Relaxed structures: F-43m CdS(111)B on R-3c Al2O3(0001)

4 cells of CdS(111)B on 3 of Al2O3(0001), with [10-1] along [10-10]; the film is strained by −0.8% and −0.8% in the plane and +0.7% along its normal. The learned potential PET-MAD placed the film on the substrate, for up to three pairs of terminations. DFT then relaxed up to 6 Å on each side of the interface, with the rest of the substrate held and the rest of the film rigid, and the same atoms of each slab alone.

The interface (48 Al, 28 Cd, 72 O and 28 S atoms), relaxed in r2SCAN+rVV10:
176
Lattice="0 8.2256 0 -7.1236 -4.1128 0 0 0 53.76" pbc="T T F"
Al -2.374 -1.37 7.455
Al -4.748 2.742 7.455
Al 0.001 2.742 7.455
O -6.32 -2.845 7.647
O -4.053 -1.332 7.647
O -6.249 0.062 7.647
O -1.5 0.062 7.647
O -3.945 1.268 7.647
O -6.427 2.781 7.647
O -1.678 2.781 7.647
O -3.874 4.175 7.647
O -1.571 5.381 7.647
Al -2.374 1.37 8.53
Al -4.749 5.483 8.53
Al 0 5.483 8.53
Al -4.749 0 8.793
Al 0 0 8.793
Al -2.374 4.112 8.793
O -5.489 -1.463 9.793
O -3.112 0.089 9.794
O -5.646 1.371 9.795
O -0.896 1.371 9.795
O -3.115 2.649 9.793
O -5.486 4.202 9.794
O -0.737 4.202 9.794
O -3.271 5.484 9.795
O -0.74 6.762 9.793
Al -4.749 2.741 10.669
Al 0 2.741 10.669
Al -2.374 6.854 10.669
Al -4.749 -2.742 11.125
Al -2.375 1.371 11.125
Al 0 5.484 11.125
O -6.396 -2.631 11.971
O -3.829 -1.371 11.971
O -6.396 -0.111 11.971
O -1.647 -0.111 11.971
O -4.022 1.482 11.971
O -6.203 2.742 11.971
O -1.454 2.742 11.971
O -4.022 4.001 11.971
O -1.647 5.595 11.971
Al -4.749 0 12.809
Al 0 0 12.809
Al -2.374 4.113 12.809
Al -2.374 -1.371 13.292
Al -4.749 2.742 13.292
Al 0 2.742 13.292
O -5.476 -1.259 14.13
O -3.295 0 14.13
O -5.476 1.26 14.13
O -0.727 1.259 14.13
O -3.102 2.853 14.13
O -5.669 4.113 14.13
O -0.92 4.113 14.13
O -3.102 5.372 14.13
O -0.727 6.966 14.13
Al -4.749 -2.742 14.968
Al -2.374 1.371 14.968
Al 0 5.484 14.968
Al -4.749 0 15.45
Al 0 0 15.45
Al -2.374 4.113 15.45
O -6.203 -2.742 16.289
O -4.022 -1.482 16.289
O -6.396 0.111 16.289
O -1.647 0.111 16.289
O -3.829 1.371 16.289
O -6.396 2.63 16.289
O -1.647 2.631 16.289
O -4.022 4.224 16.289
O -1.454 5.484 16.289
Al -2.374 -1.371 17.127
Al -4.749 2.742 17.127
Al 0 2.742 17.127
Al -4.749 -2.742 17.609
Al -2.374 1.371 17.609
Al 0 5.484 17.609
O -5.669 -1.371 18.447
O -3.102 -0.111 18.447
O -5.476 1.482 18.447
O -0.727 1.482 18.447
O -3.295 2.742 18.447
O -5.476 4.001 18.447
O -0.727 4.001 18.447
O -3.102 5.595 18.447
O -0.92 6.855 18.447
Al -4.757 0.005 19.28
Al -2.366 4.117 19.28
Al 0 8.216 19.281
Al -2.367 -1.357 19.767
Al -4.741 2.729 19.767
Al -0.015 2.742 19.767
O -6.37 -2.849 20.628
O -4.031 -1.284 20.628
O -6.217 -0.016 20.606
O -1.465 0.018 20.618
O -4.001 1.26 20.618
O -6.376 2.849 20.606
O -1.658 2.835 20.617
O -3.846 4.134 20.628
O -1.654 5.393 20.606
Al -4.749 -2.742 21.486
Al -2.374 1.371 21.627
Al 0 5.484 21.585
Al -4.759 -0.025 21.879
Al -7.097 4.117 21.878
Al -2.391 4.134 21.878
O -5.646 1.26 22.716
O -0.835 4.26 22.715
O -0.642 6.819 22.716
O -5.572 -1.44 22.827
O -3.197 0.085 22.787
O -0.849 1.302 22.786
O -3.077 2.727 22.786
O -5.465 4.12 22.828
O -3.21 5.546 22.828
Al -2.23 -1.251 23.269
Al -4.717 2.558 23.269
Al -0.175 2.808 23.268
Cd -4.749 -2.742 24.381
S -1.578 -0.904 25.624
S -4.745 1.828 25.624
S -0.802 3.203 25.622
Cd -0.001 5.485 26.462
S -4.747 -2.734 26.706
Cd -3.799 -0.314 26.677
Cd -0.196 0.986 26.676
Cd -3.127 3.457 26.678
S -7.121 1.379 29.057
S -3.565 -0.631 29.202
S -0.035 1.349 29.201
S -3.515 3.417 29.204
Cd -5.934 -0.679 30.035
Cd -2.372 1.377 30.035
Cd -5.934 3.434 30.035
Cd -2.372 5.49 30.035
S -5.934 -0.679 32.57
S -2.373 1.378 32.57
S -5.934 3.434 32.57
S -2.373 5.49 32.57
Cd -4.747 -2.736 33.444
Cd -1.185 -0.679 33.444
Cd -4.747 1.377 33.444
Cd -1.185 3.434 33.444
S -4.747 -2.735 35.979
S -1.185 -0.679 35.979
S -4.747 1.378 35.979
S -1.185 3.434 35.979
Cd -7.121 -2.735 36.853
Cd -3.559 -0.679 36.853
Cd -7.121 1.377 36.853
Cd -3.559 3.434 36.853
S -7.122 -2.735 39.388
S -3.56 -0.679 39.388
S -7.122 1.378 39.388
S -3.56 3.434 39.388
Cd -5.934 -0.679 40.262
Cd -2.372 1.377 40.262
Cd -5.934 3.434 40.262
Cd -2.372 5.49 40.262
S -5.937 -0.674 42.821
S -2.377 1.386 42.778
S -5.938 3.444 42.779
S -2.375 5.503 42.779
Cd -1.187 -0.667 43.621
Cd -4.736 1.412 43.698
Cd -1.22 3.444 43.695
Cd -4.731 5.468 43.706
S -1.189 -0.653 46.188
S -4.637 1.605 46.225
S -1.434 3.457 46.225
S -4.634 5.309 46.236
Cd -7.041 -2.557 46.325
Cd -3.735 -0.656 46.326
Cd -7.045 1.249 46.324

The strained slab of F-43m CdS(111)B alone (28 Cd and 28 S atoms), relaxed in r2SCAN+rVV10:
56
Lattice="0 8.2256 0 -7.1236 -4.1128 0 0 0 35.84" pbc="T T F"
Cd -5.937 3.437 7.105
S -1.183 3.442 7.964
S -4.792 1.462 8.127
S -4.79 5.418 8.116
S -1.096 7.555 8.125
Cd -3.563 -0.677 8.821
Cd -0.09 1.543 9.098
Cd -3.375 3.437 9.098
Cd -0.093 5.338 9.102
S -3.555 -0.672 11.415
S -7.117 -2.728 11.601
S -7.118 1.383 11.604
S -3.554 3.441 11.601
Cd -5.93 -0.674 12.414
Cd -2.369 1.383 12.414
Cd -5.93 3.439 12.414
Cd -2.369 5.495 12.414
S -5.931 -0.673 14.949
S -2.369 1.383 14.949
S -5.931 3.439 14.949
S -2.369 5.496 14.949
Cd -4.743 -2.73 15.823
Cd -1.181 -0.674 15.823
Cd -4.743 1.383 15.823
Cd -1.181 3.439 15.823
S -4.744 -2.73 18.358
S -1.182 -0.673 18.358
S -4.744 1.383 18.358
S -1.182 3.439 18.358
Cd -7.118 -2.73 19.232
Cd -3.556 -0.674 19.232
Cd -7.118 1.383 19.232
Cd -3.556 3.439 19.232
S -7.118 -2.73 21.767
S -3.556 -0.673 21.767
S -7.118 1.383 21.767
S -3.556 3.439 21.767
Cd -5.93 -0.674 22.641
Cd -2.369 1.383 22.641
Cd -5.93 3.439 22.641
Cd -2.369 5.495 22.641
S -5.934 -0.668 25.2
S -2.374 1.391 25.157
S -5.935 3.449 25.158
S -2.371 5.509 25.158
Cd -1.183 -0.662 26
Cd -4.732 1.418 26.077
Cd -1.217 3.449 26.074
Cd -4.727 5.474 26.084
S -1.185 -0.648 28.567
S -4.634 1.61 28.604
S -1.43 3.462 28.604
S -4.631 5.314 28.615
Cd -7.037 -2.552 28.704
Cd -3.731 -0.65 28.705
Cd -7.042 1.255 28.703

The interface (48 Al, 28 Cd, 72 O and 28 S atoms), relaxed in r2SCAN+rVV10:
176
Lattice="0 8.2256 0 -7.1236 -4.1128 0 0 0 53.76" pbc="T T F"
Al -2.374 -1.37 6.524
Al -4.748 2.742 6.524
Al 0.001 2.742 6.524
O -6.32 -2.845 6.717
O -4.053 -1.332 6.716
O -6.249 0.062 6.717
O -1.5 0.062 6.717
O -3.945 1.268 6.717
O -6.427 2.781 6.716
O -1.678 2.781 6.716
O -3.874 4.175 6.717
O -1.571 5.381 6.717
Al -2.374 1.37 7.6
Al -4.749 5.483 7.6
Al 0 5.483 7.6
Al -4.749 0 7.863
Al 0 0 7.863
Al -2.374 4.112 7.863
O -5.489 -1.463 8.863
O -3.112 0.089 8.864
O -5.646 1.371 8.865
O -0.896 1.371 8.865
O -3.115 2.649 8.863
O -5.486 4.202 8.864
O -0.737 4.202 8.864
O -3.271 5.484 8.865
O -0.74 6.762 8.863
Al -4.749 2.741 9.738
Al 0 2.741 9.738
Al -2.374 6.854 9.738
Al -4.749 -2.742 10.195
Al -2.375 1.371 10.195
Al 0 5.484 10.195
O -6.396 -2.631 11.041
O -3.829 -1.371 11.041
O -6.396 -0.111 11.041
O -1.647 -0.111 11.041
O -4.022 1.482 11.041
O -6.203 2.742 11.041
O -1.454 2.742 11.041
O -4.022 4.001 11.041
O -1.647 5.595 11.041
Al -4.749 0 11.879
Al 0 0 11.879
Al -2.374 4.113 11.879
Al -2.374 -1.371 12.362
Al -4.749 2.742 12.362
Al 0 2.742 12.362
O -5.476 -1.259 13.2
O -3.295 0 13.2
O -5.476 1.26 13.2
O -0.727 1.259 13.2
O -3.102 2.853 13.2
O -5.669 4.113 13.2
O -0.92 4.113 13.2
O -3.102 5.372 13.2
O -0.727 6.966 13.2
Al -4.749 -2.742 14.038
Al -2.374 1.371 14.038
Al 0 5.484 14.038
Al -4.749 0 14.52
Al 0 0 14.52
Al -2.374 4.113 14.52
O -6.203 -2.742 15.358
O -4.022 -1.482 15.358
O -6.396 0.111 15.358
O -1.647 0.111 15.358
O -3.829 1.371 15.358
O -6.396 2.63 15.358
O -1.647 2.631 15.358
O -4.022 4.224 15.358
O -1.454 5.484 15.358
Al -2.374 -1.371 16.196
Al -4.749 2.742 16.196
Al 0 2.742 16.196
Al -4.749 -2.742 16.679
Al -2.374 1.371 16.679
Al 0 5.484 16.679
O -5.669 -1.371 17.517
O -3.102 -0.111 17.517
O -5.476 1.482 17.517
O -0.727 1.482 17.517
O -3.295 2.742 17.517
O -5.476 4.001 17.517
O -0.727 4.001 17.517
O -3.102 5.595 17.517
O -0.92 6.855 17.517
Al -7.12 4.114 18.339
Al -4.751 -0.004 18.368
Al -2.376 4.115 18.355
Al -7.117 -1.364 18.834
Al -4.755 2.747 18.836
Al -2.376 6.841 18.838
O -6.393 -2.836 19.679
O -4.002 -1.266 19.724
O -6.211 0.01 19.693
O -1.486 0.01 19.663
O -4.007 1.26 19.713
O -6.392 2.83 19.673
O -1.655 2.837 19.675
O -3.852 4.112 19.7
O -1.635 5.368 19.678
Al -2.368 1.373 20.567
Al -4.756 -2.734 20.708
Al -0.001 5.472 20.677
Al -0.02 -0.004 20.907
Al -2.377 4.114 20.947
Al -4.746 -0.007 20.995
O -0.919 1.328 21.795
O -3.142 2.674 21.831
O -0.802 4.182 21.839
O -5.61 4.251 21.822
O -0.704 6.812 21.767
O -5.456 -1.405 21.85
O -5.617 1.312 21.887
O -3.252 5.391 21.857
O -3.146 0.044 21.982
Al -7.107 -1.389 22.278
Al -4.841 2.807 22.268
Al -2.317 6.739 22.341
Cd -2.485 1.464 23.599
S -0.379 2.533 24.58
S -4.782 2.792 24.605
S -1.774 6.577 24.623
Cd -6.812 0.943 24.804
Cd -6.913 -3.99 25.17
Cd -3.254 4.651 25.77
S -6.56 0.562 27.438
S -2.946 2.613 27.552
S -6.743 -3.767 27.676
S -3.277 -1.791 27.696
Cd -2.054 0.351 28.415
Cd -5.669 -1.601 28.455
Cd -5.288 2.515 28.478
Cd -1.694 4.594 28.562
S -5.555 -1.608 31.004
S -1.993 0.448 31.004
S -5.555 2.505 31.004
S -1.993 4.561 31.004
Cd -4.367 0.448 31.878
Cd -0.805 2.505 31.878
Cd -4.367 4.561 31.878
Cd -0.805 6.617 31.878
S -4.367 0.448 34.413
S -0.806 2.505 34.413
S -4.367 4.561 34.413
S -0.806 6.618 34.413
Cd -6.742 -3.665 35.287
Cd -3.18 -1.608 35.287
Cd -6.742 0.448 35.287
Cd -3.18 2.504 35.287
S -6.742 -3.664 37.822
S -3.18 -1.608 37.822
S -6.742 0.448 37.822
S -3.18 2.505 37.822
Cd -5.554 -1.608 38.696
Cd -1.992 0.448 38.696
Cd -5.554 2.505 38.696
Cd -1.992 4.561 38.696
S -5.555 -1.608 41.23
S -1.993 0.448 41.23
S -5.555 2.505 41.23
S -1.993 4.561 41.23
Cd -4.359 0.447 42.004
Cd -0.808 2.497 42.001
Cd -0.809 6.624 42.003
Cd -4.367 4.559 42.39
S -4.349 0.462 44.508
S -0.816 2.504 44.505
S -0.82 6.65 44.506
Cd -6.743 0.465 44.701
S -4.371 4.572 45.095
Cd -6.978 -3.646 45.718
Cd -3.064 -1.389 45.722
Cd -3.063 2.32 45.714
S -1.994 0.463 47.206

The strained slab of F-43m CdS(111)B alone (28 Cd and 28 S atoms), relaxed in r2SCAN+rVV10:
56
Lattice="0 8.2256 0 -7.1236 -4.1128 0 0 0 38.4" pbc="T T F"
S -0.778 2.411 7.633
S -4.438 4.516 7.634
S -0.783 6.638 7.634
Cd -6.749 -3.703 8.64
Cd -2.959 2.854 8.657
Cd -0.08 4.525 8.651
Cd -2.962 6.181 8.652
S -3.191 -1.639 11.143
S -6.725 0.404 11.14
S -3.19 2.443 11.145
S -6.743 -3.709 11.191
Cd -5.565 -1.666 12.021
Cd -1.98 0.399 12.021
Cd -5.564 2.471 12.021
Cd -1.994 4.513 12.034
S -5.548 -1.661 14.556
S -1.986 0.396 14.556
S -5.548 2.452 14.556
S -1.986 4.508 14.556
Cd -4.36 0.395 15.43
Cd -0.798 2.452 15.43
Cd -4.36 4.508 15.43
Cd -0.798 6.564 15.43
S -4.361 0.395 17.965
S -0.799 2.452 17.965
S -4.361 4.508 17.965
S -0.799 6.565 17.965
Cd -6.735 -3.718 18.839
Cd -3.173 -1.661 18.839
Cd -6.735 0.395 18.839
Cd -3.173 2.452 18.839
S -6.735 -3.717 21.374
S -3.173 -1.661 21.374
S -6.735 0.395 21.374
S -3.173 2.452 21.374
Cd -5.547 -1.661 22.248
Cd -1.986 0.395 22.248
Cd -5.547 2.452 22.248
Cd -1.986 4.508 22.248
S -5.548 -1.661 24.782
S -1.986 0.396 24.782
S -5.548 2.452 24.782
S -1.986 4.508 24.782
Cd -4.352 0.394 25.556
Cd -0.802 2.445 25.553
Cd -0.802 6.571 25.555
Cd -4.36 4.506 25.942
S -4.342 0.409 28.059
S -0.809 2.451 28.057
S -0.813 6.597 28.058
Cd -6.736 0.412 28.253
S -4.364 4.52 28.647
Cd -6.971 -3.699 29.27
Cd -3.057 -1.442 29.274
Cd -3.056 2.268 29.266
S -1.987 0.41 30.758
